Relaxed structures: BaCuGa3

Films of BaCuGa3 with (100) faces were cut to different thicknesses. Each has the bulk's composition, and bare surfaces. The in-plane lattice was held at the bulk's, and all atoms relaxed.

BaCuGa3 (I4mm), relaxed in PBEsol:
{"group": "I4mm", "cell": {"a": 4.387, "c": 10.711}, "sites": [["Ba", "2a", 0, 0, 0.0023], ["Cu", "2a", 0, 0, 0.6327], ["Ga", "2a", 0, 0, 0.3939], ["Ga", "4b", 0, 0.5, 0.2476]]}

BaCuGa3 (I4mm), relaxed in r2SCAN+D3(BJ)-ATM:
{"group": "I4mm", "cell": {"a": 4.397, "c": 10.847}, "sites": [["Ba", "2a", 0, 0, 0.0031], ["Cu", "2a", 0, 0, 0.6331], ["Ga", "2a", 0, 0, 0.3915], ["Ga", "4b", 0, 0.5, 0.2482]]}

The (100) surface of BaCuGa3 (I4mm), 4.4 Å film, relaxed in r2SCAN:
10
Lattice="10.9059 0 0 0 4.4183 0 0 0 15.1935" pbc="T T F"
Ba 5.484 2.209 6.199
Ga 8.374 0 6.479
Ga 2.51 0 6.64
Ga 9.805 2.209 6.644
Cu 1.355 2.209 6.838
Cu 6.808 0 8.355
Ga 4.352 0 8.55
Ga 7.963 2.209 8.554
Ga 2.921 2.209 8.714
Ba 0.031 0 8.994

The (100) surface of BaCuGa3 (I4mm), 4.4 Å film, relaxed in PBEsol:
10
Lattice="10.7114 0 0 0 4.3868 0 0 0 15.1935" pbc="T T F"
Ba 5.372 2.193 6.226
Ga 8.197 0 6.42
Ga 2.48 0 6.616
Ga 9.628 2.193 6.631
Cu 1.36 2.193 6.837
Cu 6.715 0 8.357
Ga 4.273 0 8.562
Ga 7.835 2.193 8.577
Ga 2.841 2.193 8.773
Ba 0.016 0 8.967

The (100) surface of BaCuGa3 (I4mm), 4.4 Å film, relaxed in r2SCAN+D3(BJ)-ATM:
10
Lattice="10.8503 0 0 0 4.3958 0 0 0 15.1935" pbc="T T F"
Ba 5.461 2.198 6.183
Ga 8.322 0 6.475
Ga 2.508 0 6.618
Ga 9.746 2.198 6.645
Cu 1.351 2.198 6.823
Cu 6.776 0 8.37
Ga 4.32 0 8.548
Ga 7.933 2.198 8.576
Ga 2.897 2.198 8.718
Ba 0.036 0 9.01

The (100) surface of BaCuGa3 (I4mm), 6.6 Å film, relaxed in r2SCAN:
15
Lattice="10.9059 0 0 0 4.4183 0 0 0 17.387" pbc="T T F"
Ba 5.517 2.209 6.306
Ga 9.673 2.209 6.492
Ga 8.243 0 6.606
Ga 2.671 0 6.684
Cu 1.341 2.209 6.708
Ba 0.004 0 8.694
Ga 4.435 0 8.694
Cu 6.867 0 8.694
Ga 2.868 2.209 8.694
Ga 8.064 2.209 8.694
Ga 2.671 0 10.703
Cu 1.341 2.209 10.679
Ga 8.243 0 10.781
Ga 9.673 2.209 10.895
Ba 5.517 2.209 11.081

The (100) surface of BaCuGa3 (I4mm), 6.6 Å film, relaxed in PBEsol:
15
Lattice="10.7114 0 0 0 4.3868 0 0 0 17.387" pbc="T T F"
Ba 5.401 2.193 6.336
Ga 9.525 2.193 6.498
Ga 8.084 0 6.608
Ga 2.603 0 6.673
Cu 1.329 2.193 6.713
Ba 0.006 0 8.694
Ga 4.359 0 8.694
Cu 6.753 0 8.694
Ga 2.832 2.193 8.694
Ga 7.92 2.193 8.694
Ga 2.603 0 10.714
Cu 1.329 2.193 10.674
Ga 8.084 0 10.779
Ga 9.525 2.193 10.889
Ba 5.401 2.193 11.051

The (100) surface of BaCuGa3 (I4mm), 6.6 Å film, relaxed in r2SCAN+D3(BJ)-ATM:
15
Lattice="10.8503 0 0 0 4.3958 0 0 0 17.387" pbc="T T F"
Ba 5.493 2.198 6.292
Ga 9.612 2.198 6.479
Ga 8.198 0 6.588
Ga 2.662 0 6.689
Cu 1.331 2.198 6.708
Ga 4.422 0 8.694
Cu 6.845 0 8.694
Ba 10.845 0 8.694
Ga 2.857 2.198 8.694
Ga 8.026 2.198 8.694
Ga 2.662 0 10.698
Cu 1.331 2.198 10.679
Ga 8.198 0 10.799
Ga 9.612 2.198 10.908
Ba 5.493 2.198 11.095

The (100) surface of BaCuGa3 (I4mm), 8.8 Å film, relaxed in r2SCAN:
20
Lattice="10.9059 0 0 0 4.4183 0 0 0 19.5805" pbc="T T F"
Ba 5.537 2.209 6.34
Ga 9.606 2.209 6.454
Ga 2.664 0 6.583
Ga 8.24 0 6.558
Cu 1.342 2.209 6.624
Ga 4.345 0 8.614
Ba 0.023 0 8.658
Cu 6.907 0 8.669
Ga 2.769 2.209 8.686
Ga 8.17 2.209 8.777
Ga 2.717 0 10.804
Ga 8.222 0 10.894
Cu 1.454 2.209 10.911
Ba 5.476 2.209 10.922
Ga 9.798 2.209 10.967
Cu 6.795 0 12.957
Ga 2.787 2.209 13.022
Ga 8.117 2.209 12.998
Ga 4.153 0 13.127
Ba 0.084 0 13.24

The (100) surface of BaCuGa3 (I4mm), 8.8 Å film, relaxed in PBEsol:
20
Lattice="10.7114 0 0 0 4.3868 0 0 0 19.5805" pbc="T T F"
Ba 5.411 2.193 6.386
Ga 9.469 2.193 6.461
Ga 2.608 0 6.605
Ga 8.078 0 6.577
Cu 1.332 2.193 6.644
Ga 4.282 0 8.64
Ba 0.019 0 8.655
Cu 6.779 0 8.679
Ga 2.727 2.193 8.72
Ga 8.013 2.193 8.771
Ga 2.658 0 10.81
Ga 8.083 0 10.861
Cu 1.423 2.193 10.902
Ba 5.375 2.193 10.926
Ga 9.638 2.193 10.94
Cu 6.687 0 12.936
Ga 2.722 2.193 13.003
Ga 7.963 2.193 12.975
Ga 4.113 0 13.12
Ba 0.055 0 13.195

The (100) surface of BaCuGa3 (I4mm), 8.8 Å film, relaxed in r2SCAN+D3(BJ)-ATM:
20
Lattice="10.8503 0 0 0 4.3958 0 0 0 19.5805" pbc="T T F"
Ba 5.502 2.198 6.331
Ga 9.557 2.198 6.454
Ga 2.655 0 6.583
Ga 8.194 0 6.563
Cu 1.335 2.198 6.624
Ga 4.325 0 8.62
Ba 0.024 0 8.662
Cu 6.871 0 8.676
Ga 2.758 2.198 8.687
Ga 8.129 2.198 8.775
Ga 2.704 0 10.805
Ga 8.183 0 10.893
Cu 1.445 2.198 10.904
Ba 5.449 2.198 10.918
Ga 9.75 2.198 10.961
Cu 6.76 0 12.956
Ga 2.769 2.198 13.018
Ga 8.081 2.198 12.998
Ga 4.132 0 13.126
Ba 0.076 0 13.249
